Relaxed surfaces of SiFe7 (Pm-3)

Miller indices refer to the conventional cell with roughly a = 4.6 Å. A slab's termination, or an adsorbate's site, needn't be the most stable one. Unless it was free, the lattice is the bulk crystal's, which may come from another functional.

A (100) slab (21 Fe and 3 Si atoms, net moment 55.5 μB), relaxed in r2SCAN with the first 8 atoms held:
24
Lattice="4.5531 0 0 0 4.5531 0 0 0 26.6568" pbc="T T F"
Fe 0 2.277 11.623
Fe 1.143 0 12.757
Fe 3.411 0 12.757
Fe 2.277 2.277 12.757
Fe 0 2.277 13.891
Si 0 0 15.034
Fe 2.277 1.143 15.034
Fe 2.277 3.411 15.034
Fe 0 2.277 7.034
Fe 2.277 2.277 8.078
Fe 1.127 0 8.339
Fe 3.426 0 8.339
Fe 0 2.277 9.288
Fe 2.277 1.145 10.462
Fe 2.277 3.408 10.462
Si 0 0 10.558
Fe 0 2.277 16.238
Fe 1.139 0 17.231
Fe 3.414 0 17.231
Fe 2.277 2.277 17.289
Fe 0 2.277 18.661
Fe 2.277 1.114 19.4
Fe 2.277 3.439 19.4
Si 0 0 19.503

A (111) slab (56 Fe and 8 Si atoms, net moment 152.6 μB), relaxed in r2SCAN:
64
Lattice="6.4391 0 0 0 11.1528 0 0 0 24.655" pbc="T T F"
Fe 0.001 0.007 7.236
Fe 3.702 0.396 7.775
Fe 1.702 2.151 7.788
Fe 4.201 2.966 7.77
Fe 0.491 6.02 7.783
Fe 4.98 7.735 7.775
Fe 1.012 8.596 7.787
Si 6.427 3.736 8.514
Si 3.225 9.27 8.547
Fe 1.581 0.088 9.001
Fe 5.564 1.32 8.996
Fe 2.539 4.193 8.996
Fe 4.758 5.676 8.999
Fe 2.365 6.862 9.008
Fe 5.725 9.741 8.997
Fe 3.213 1.878 9.735
Fe 0.002 7.417 9.73
Fe 0.778 2.291 10.371
Fe 4.806 3.768 10.375
Fe 0.866 5.107 10.374
Fe 3.999 7.84 10.381
Fe 1.575 9.33 10.376
Fe 4.067 10.695 10.374
Si 6.436 0.004 11.016
Si 3.225 5.57 11.045
Fe 5.623 8.837 11.65
Fe 2.414 0.456 11.66
Fe 4.839 1.867 11.658
Fe 2.401 3.257 11.672
Fe 5.64 6.025 11.663
Fe 1.624 7.438 11.66
Fe 0 3.715 12.331
Fe 3.22 9.297 12.324
Fe 0.805 1.403 12.995
Fe 4.035 4.175 13.005
Fe 1.595 5.574 12.995
Fe 4.019 6.987 12.992
Fe 0.819 9.755 12.983
Fe 4.82 11.145 12.997
Si 3.223 1.854 13.639
Si 6.433 7.442 13.61
Fe 5.591 2.316 14.281
Fe 1.644 3.682 14.279
Fe 5.659 5.172 14.274
Fe 2.353 7.905 14.28
Fe 4.852 9.244 14.28
Fe 2.442 10.721 14.284
Fe 3.218 5.594 14.925
Fe 0.007 11.134 14.92
Fe 0.854 6.149 15.647
Fe 4.095 0.539 15.659
Fe 1.639 1.77 15.654
Fe 3.933 3.271 15.658
Fe 4.901 7.335 15.656
Fe 0.681 8.819 15.659
Si 6.433 3.742 16.108
Si 3.231 9.275 16.141
Fe 5.957 1.462 16.88
Fe 2.208 4.416 16.868
Fe 4.679 5.277 16.88
Fe 2.729 6.991 16.872
Fe 5.457 10.046 16.885
Fe 1.518 10.86 16.867
Fe 3.218 1.852 17.419

A (211) slab (42 Fe and 6 Si atoms, net moment 112.6 μB), relaxed in r2SCAN:
48
Lattice="6.4391 0 0 0 7.8862 0 0 0 24.3669" pbc="T T F"
Fe 4.203 7.522 7.198
Fe 2.105 3.588 7.252
Fe 1.742 0.514 7.502
Fe 4.645 4.394 7.467
Fe 0.081 6.541 7.549
Si 6.315 2.583 7.656
Fe 3.843 2.058 8.078
Fe 2.583 6.034 8.103
Fe 5.583 0.68 8.933
Fe 0.848 4.681 8.99
Fe 1.571 1.943 9.345
Fe 4.867 5.881 9.304
Fe 3.206 3.954 9.442
Si 3.258 0.047 9.515
Fe 0.808 7.254 9.824
Fe 5.64 3.343 9.933
Fe 4.026 2.01 10.829
Fe 2.431 5.943 10.806
Fe 6.427 1.303 11.233
Fe 1.594 3.268 11.24
Si 0.033 5.263 11.265
Fe 4.874 7.192 11.266
Fe 2.405 0.674 11.75
Fe 4.037 4.623 11.721
Fe 5.622 3.263 12.646
Fe 0.814 7.212 12.617
Fe 4.785 0.694 13.101
Si 3.187 2.623 13.101
Fe 1.626 4.618 13.127
Fe 3.231 6.583 13.134
Fe 5.632 5.876 13.538
Fe 0.789 1.944 13.561
Fe 4.018 4.543 14.434
Fe 2.411 0.633 14.543
Fe 0.014 3.932 14.925
Si 6.4 7.839 14.852
Fe 1.649 5.943 15.022
Fe 4.792 2.006 15.063
Fe 2.372 3.205 15.377
Fe 4.076 7.206 15.433
Fe 0.636 1.853 16.264
Fe 5.815 5.828 16.289
Si 3.343 5.304 16.711
Fe 3.138 1.345 16.818
Fe 5.013 3.492 16.9
Fe 1.478 7.372 16.865
Fe 1.114 4.299 17.115
Fe 5.456 0.365 17.169

A (201) slab (84 Fe and 12 Si atoms, net moment 223.6 μB), relaxed in r2SCAN:
96
Lattice="4.5531 0 0 0 20.3621 0 0 0 26.3573" pbc="T T F"
Fe 2.277 1.033 7.133
Fe 2.277 17.124 7.646
Fe 2.277 6.905 7.666
Fe 0 5.617 7.999
Fe 0 15.884 8.029
Fe 0 0.659 8.069
Si 0 8.073 8.085
Fe 0 10.893 8.083
Si 0 18.352 8.088
Fe 1.134 2.998 8.306
Fe 3.42 2.998 8.306
Fe 1.118 13.216 8.306
Fe 3.436 13.216 8.306
Fe 2.277 9.025 8.637
Fe 2.277 19.28 8.563
Fe 2.277 5.072 9.095
Fe 2.277 15.264 9.073
Fe 2.277 11.186 9.517
Fe 2.277 0.976 9.607
Fe 0 9.646 10.012
Fe 0 4.586 10.095
Fe 0 14.801 10.09
Fe 1.141 17.313 10.132
Fe 3.412 17.313 10.132
Fe 0 19.852 10.077
Fe 1.142 7.105 10.155
Fe 3.411 7.105 10.155
Si 0 2.001 10.281
Si 0 12.182 10.269
Fe 2.277 3.029 10.69
Fe 2.277 13.213 10.663
Fe 2.277 9.186 11.119
Fe 2.277 19.35 11.135
Fe 2.277 15.279 11.634
Fe 2.277 5.087 11.662
Fe 0 8.669 12.136
Si 0 16.324 12.147
Fe 0 18.849 12.147
Fe 1.146 0.981 12.222
Fe 3.407 0.981 12.222
Fe 0 3.616 12.2
Si 0 6.129 12.164
Fe 1.146 11.167 12.2
Fe 3.407 11.167 12.2
Fe 0 13.808 12.182
Fe 2.277 7.137 12.666
Fe 2.277 17.318 12.665
Fe 2.277 3.05 13.194
Fe 2.277 13.24 13.163
Fe 2.277 9.153 13.692
Fe 2.277 19.334 13.692
Fe 1.146 15.308 14.136
Fe 3.407 15.308 14.136
Fe 0 2.482 14.175
Fe 1.146 5.123 14.157
Fe 3.407 5.123 14.157
Fe 0 7.62 14.222
Si 0 10.161 14.193
Fe 0 12.674 14.158
Fe 0 17.802 14.21
Si 0 20.328 14.21
Fe 2.277 1.011 14.723
Fe 2.277 11.203 14.695
Fe 2.277 7.104 15.238
Fe 2.277 17.302 15.222
Fe 2.277 3.077 15.695
Fe 2.277 13.261 15.667
Si 0 4.107 16.088
Si 0 14.289 16.076
Fe 1.142 9.185 16.203
Fe 3.411 9.185 16.203
Fe 1.141 19.339 16.225
Fe 3.412 19.339 16.225
Fe 0 1.488 16.267
Fe 0 6.643 16.345
Fe 0 11.703 16.262
Fe 0 16.8 16.28
Fe 2.277 5.103 16.84
Fe 2.277 15.313 16.75
Fe 2.277 1.025 17.284
Fe 2.277 11.218 17.262
Fe 2.277 7.264 17.72
Fe 2.277 17.372 17.794
Fe 1.118 3.074 18.051
Fe 3.436 3.074 18.051
Fe 1.134 13.291 18.051
Fe 3.42 13.291 18.051
Fe 0 0.406 18.328
Fe 0 5.396 18.274
Si 0 8.216 18.272
Fe 0 15.631 18.288
Si 0 18.3 18.269
Fe 0 10.673 18.358
Fe 2.277 9.385 18.691
Fe 2.277 19.527 18.711
Fe 2.277 15.257 19.224

A (110) slab (28 Fe and 4 Si atoms, net moment 74.5 μB), relaxed in r2SCAN with the first 12 atoms held:
32
Lattice="4.5531 0 0 0 6.4391 0 0 0 26.2163" pbc="T T F"
Fe 2.277 0.808 11.097
Fe 0 2.418 11.091
Fe 1.143 4.829 11.899
Fe 3.411 4.829 11.899
Fe 0 0.802 12.707
Fe 2.277 2.412 12.701
Fe 2.277 0 13.509
Si 0 3.22 13.509
Fe 2.277 4.027 14.317
Fe 0 5.637 14.311
Fe 1.143 1.61 15.119
Fe 3.411 1.61 15.119
Fe 2.277 6.43 7.143
Si 0 3.295 7.345
Fe 2.277 3.855 7.802
Fe 0 5.78 7.889
Fe 1.141 1.602 8.749
Fe 3.412 1.602 8.749
Fe 2.277 5.582 9.416
Fe 0 4.147 9.576
Si 0 0.036 10.332
Fe 2.277 3.227 10.288
Fe 0 3.955 15.906
Fe 2.277 5.69 15.91
Si 0 0.034 16.654
Fe 2.277 3.186 16.713
Fe 2.277 0.808 17.702
Fe 0 2.393 17.733
Fe 1.143 4.846 18.123
Fe 3.41 4.846 18.123
Fe 0 0.49 19.079
Fe 2.277 2.735 19.096

A (210) slab (84 Fe and 12 Si atoms, net moment 224.5 μB), relaxed in r2SCAN:
96
Lattice="4.5531 0 0 0 20.3621 0 0 0 26.3573" pbc="T T F"
Si 0 20.31 7.364
Fe 0 4.279 7.643
Fe 0 14.523 7.674
Fe 2.277 3.029 7.949
Fe 2.277 0.333 8.004
Fe 2.277 5.492 8.028
Fe 2.277 10.498 8.006
Fe 2.277 13.321 7.986
Fe 2.277 15.749 8.052
Fe 1.157 8.126 8.283
Fe 3.396 8.126 8.283
Fe 1.142 18.352 8.31
Fe 3.411 18.352 8.31
Fe 0 2.103 8.597
Fe 0 12.42 8.685
Si 0 6.142 9.175
Si 0 16.343 9.24
Fe 0 10.202 9.451
Fe 0 0.061 9.761
Fe 2.277 1.54 10.027
Fe 2.277 11.74 9.987
Fe 1.142 4.063 10.081
Fe 3.411 4.063 10.081
Fe 2.277 6.575 10.099
Fe 2.277 16.78 10.149
Fe 2.277 9.204 10.161
Fe 1.139 14.24 10.156
Fe 3.414 14.24 10.156
Fe 2.277 19.378 10.218
Fe 0 8.196 10.661
Fe 0 18.362 10.727
Si 0 2.072 11.173
Si 0 12.173 11.159
Fe 0 6.107 11.641
Fe 0 16.304 11.722
Fe 2.277 5.066 12.132
Fe 2.277 7.609 12.134
Fe 2.277 12.711 12.141
Fe 1.142 0.031 12.198
Fe 3.411 0.031 12.198
Fe 2.277 2.544 12.15
Fe 1.142 10.176 12.151
Fe 3.411 10.176 12.151
Fe 2.277 15.265 12.183
Fe 2.277 17.802 12.192
Fe 0 14.238 12.642
Fe 0 4.079 12.655
Si 0 8.127 13.15
Si 0 18.344 13.207
Fe 0 2.03 13.702
Fe 0 12.232 13.716
Fe 2.277 1.042 14.225
Fe 2.277 3.565 14.207
Fe 1.142 6.078 14.159
Fe 3.411 6.078 14.159
Fe 2.277 8.668 14.165
Fe 2.277 11.206 14.174
Fe 2.277 13.76 14.216
Fe 1.142 16.295 14.206
Fe 3.411 16.295 14.206
Fe 2.277 18.862 14.223
Fe 0 10.167 14.635
Fe 0 0.001 14.717
Si 0 4.037 15.184
Si 0 14.297 15.198
Fe 0 8.109 15.63
Fe 0 18.274 15.697
Fe 2.277 7.093 16.14
Fe 2.277 9.691 16.209
Fe 1.139 12.231 16.201
Fe 3.414 12.231 16.201
Fe 2.277 17.267 16.197
Fe 1.142 2.046 16.277
Fe 3.411 2.046 16.277
Fe 2.277 4.569 16.331
Fe 2.277 19.895 16.258
Fe 2.277 14.731 16.371
Fe 0 6.047 16.596
Fe 0 16.268 16.907
Si 0 10.128 17.117
Si 0 20.329 17.182
Fe 0 14.051 17.672
Fe 0 4.005 17.76
Fe 1.142 8.118 18.048
Fe 3.411 8.118 18.048
Fe 1.157 18.344 18.075
Fe 3.396 18.344 18.075
Fe 2.277 0.616 18.33
Fe 2.277 10.722 18.305
Fe 2.277 3.079 18.408
Fe 2.277 5.776 18.354
Fe 2.277 13.15 18.371
Fe 2.277 15.973 18.352
Fe 0 1.83 18.715
Fe 0 11.948 18.683
Si 0 6.16 18.993

A (312) slab (63 Fe and 9 Si atoms, net moment 169.6 μB), relaxed in r2SCAN:
72
Lattice="7.8862 0 0 -2.6287 9.8358 0 0 0 24.4811" pbc="T T F"
Fe 4.331 8.5 7.127
Fe 0.794 0.687 7.302
Fe -1.371 6.976 7.411
Fe 3.569 4.865 7.474
Si 2.431 7.069 7.494
Fe 2.13 9.605 7.47
Fe 0.492 5.323 7.664
Fe -0.433 2.875 7.75
Fe 4.515 2.405 8.134
Fe 6.022 4.621 8.436
Fe 6.569 0.761 8.527
Fe 2.027 3.303 8.534
Fe 0.612 8.167 8.592
Si 2.768 0.756 8.677
Fe -2.074 8.862 8.902
Fe 4.644 6.447 8.963
Fe 1.898 5.774 9.493
Fe 3.308 8.243 9.565
Fe 0.73 1.755 9.77
Fe 3.931 4.196 9.82
Fe -0.637 6.656 9.787
Si 0.03 4.163 9.908
Fe 4.66 0.186 10.149
Fe 5.885 2.601 10.07
Fe -0.662 9.304 10.705
Fe 3.313 1.94 10.76
Fe 7.246 0.364 10.994
Fe 1.306 7.737 11.002
Fe 5.925 5.265 11.059
Si 5.265 7.715 11.052
Fe 3.271 6.142 11.313
Fe 1.987 3.68 11.361
Fe -0.682 2.952 11.966
Fe 0.655 5.446 11.958
Fe 1.314 1.405 12.241
Si 5.257 1.405 12.241
Fe 4.598 3.849 12.243
Fe 3.288 8.797 12.238
Fe -0.655 7.2 12.523
Fe 0.682 9.694 12.515
Fe -1.987 8.966 13.121
Fe 4.615 6.505 13.168
Si 2.621 4.932 13.429
Fe 1.961 7.381 13.422
Fe 3.269 2.446 13.487
Fe -1.306 4.909 13.479
Fe 7.202 0.87 13.721
Fe 0.662 3.343 13.776
Fe 5.855 2.624 14.333
Fe 4.63 0.209 14.411
Si -0.03 8.484 14.574
Fe 1.899 1.055 14.711
Fe 0.637 5.99 14.694
Fe 3.955 8.45 14.661
Fe 4.578 4.403 14.916
Fe 5.988 6.872 14.988
Fe 3.243 6.199 15.519
Fe 2.074 3.784 15.579
Si -0.139 2.054 15.804
Fe -0.612 4.479 15.889
Fe -2.027 9.343 15.947
Fe 3.946 2.049 15.954
Fe 1.864 8.025 16.045
Fe 6 0.405 16.347
Fe 0.433 9.771 16.731
Fe -0.492 7.323 16.817
Fe 5.757 3.041 17.012
Si 5.455 5.577 16.987
Fe 4.317 7.781 17.007
Fe 1.371 5.67 17.07
Fe 1.835 2.123 17.179
Fe 3.555 4.146 17.354

A (221) slab (49 Fe and 7 Si atoms, net moment 132.4 μB), relaxed in r2SCAN with the first 21 atoms held:
56
Lattice="6.4391 0 0 3.2195 9.6586 0 0 0 24.7611" pbc="T T F"
Fe 8.049 4.833 10.486
Fe 6.439 1.073 10.864
Fe 5.637 3.487 10.867
Fe 4.021 8.318 10.861
Fe 8.049 6.972 11.242
Fe 2.412 0.804 11.626
Si 3.22 3.22 11.623
Fe 4.027 5.635 11.62
Fe 8.049 9.126 12.004
Fe 7.241 2.952 12.379
Fe 6.439 5.366 12.382
Fe 5.637 7.78 12.385
Fe 4.829 1.606 12.76
Fe 0.808 0.269 13.138
Fe 2.412 5.097 13.144
Si 3.22 7.512 13.141
Fe 4.829 3.76 13.522
Fe 3.22 0 13.9
Fe 2.418 2.414 13.903
Fe 7.241 7.245 13.897
Fe 4.829 5.898 14.278
Fe 2.748 7.19 7.114
Si 3.235 9.531 7.305
Fe 4.665 5.581 7.57
Fe 7.068 9.321 7.805
Fe 3.289 2.145 7.91
Fe 2.188 4.793 7.851
Fe 4.881 7.869 8.306
Fe 5.893 1.91 8.505
Fe 7.288 6.815 8.548
Si 6.403 4.325 8.726
Fe 1.652 0.454 9.008
Fe 3.93 4.021 9.316
Fe 3.212 6.448 9.394
Fe 8.74 8.842 9.404
Fe 1.63 2.646 9.72
Fe 4.103 1.36 10.026
Fe 5.667 6.205 10.141
Si 6.414 8.59 10.168
Si 6.388 2.147 14.578
Fe 7.195 4.535 14.622
Fe 8.791 9.367 14.761
Fe 4.832 8.088 15.056
Fe 3.234 4.275 15.355
Fe 2.516 6.705 15.438
Fe 4.014 1.797 15.59
Fe 1.576 0.656 15.683
Si 6.486 6.422 16.062
Fe 5.573 3.908 16.221
Fe 6.99 8.862 16.237
Fe 1.513 2.889 16.392
Fe 3.204 8.583 16.829
Fe 5.931 1.416 16.931
Fe 4.262 5.917 16.912
Fe 1.818 5.134 17.171
Fe 3.648 3.394 17.577

A (321) slab (63 Fe and 9 Si atoms, net moment 169.6 μB), relaxed in r2SCAN with the first 30 atoms held:
72
Lattice="7.8862 0 0 2.6287 9.8358 0 0 0 24.7888" pbc="T T F"
Fe 7.232 4.394 10.418
Fe 5.912 6.851 10.415
Fe 1.974 1.051 10.721
Fe 3.283 5.974 10.725
Fe 3.943 8.431 10.723
Si 7.886 8.431 10.723
Fe 7.232 0.175 11.031
Fe 5.912 2.631 11.028
Fe 4.603 0.882 11.634
Fe 3.283 3.338 11.632
Fe 8.541 2.462 11.942
Fe 1.314 4.918 11.94
Si 5.257 4.918 11.94
Fe 1.974 7.374 11.937
Fe 7.232 6.498 12.247
Fe 5.912 8.954 12.245
Fe 3.283 9.661 12.849
Fe 4.603 7.205 12.851
Si 2.629 1.405 13.157
Fe 6.572 1.405 13.157
Fe 7.232 3.861 13.154
Fe 8.541 8.785 13.159
Fe 4.603 2.985 13.464
Fe 3.283 5.442 13.462
Fe 1.974 3.692 14.068
Fe 8.541 6.148 14.066
Fe 4.603 0.349 14.371
Fe 5.912 5.272 14.376
Si 2.629 7.728 14.374
Fe 6.572 7.728 14.374
Fe 7.513 1.597 7.172
Fe 9.233 9.106 7.183
Fe 4.504 1.091 7.294
Fe 8.713 6.476 7.289
Si 5.311 9.343 7.328
Fe 3.674 3.515 7.516
Fe 8.369 4.006 7.973
Fe 2.057 1.784 8.09
Fe 6.457 5.567 8.17
Fe 7.224 8.023 8.259
Fe 6.021 2.987 8.369
Si 2.681 5.552 8.451
Fe 4.471 7.348 8.49
Fe 3.358 9.741 8.684
Fe 5.869 0.48 9.117
Fe 9.878 7.923 9.2
Fe 3.956 2.112 9.533
Si 7.91 2.082 9.588
Fe 4.7 4.544 9.551
Fe 5.99 9.464 9.624
Fe 1.912 3.684 9.826
Fe 8.492 6.174 9.793
Fe 0.657 1.912 14.681
Fe 4.641 9.303 14.776
Fe 7.268 0.124 15.294
Fe 5.933 2.567 15.329
Fe 3.195 1.818 15.522
Fe 3.904 4.235 15.538
Si 7.871 4.199 15.508
Fe 4.601 6.747 15.774
Fe 8.497 8.17 15.783
Fe 2.022 5.884 15.989
Fe 7.192 6.381 16.393
Fe 6.086 8.782 16.596
Si 5.299 0.59 16.708
Fe 1.869 3.404 16.777
Fe 3.062 8.245 16.791
Fe 1.563 0.692 16.875
Fe 5.844 4.486 16.938
Fe 7.48 2.069 16.99
Fe 4.256 2.725 17.458
Fe 3.632 5.259 17.688
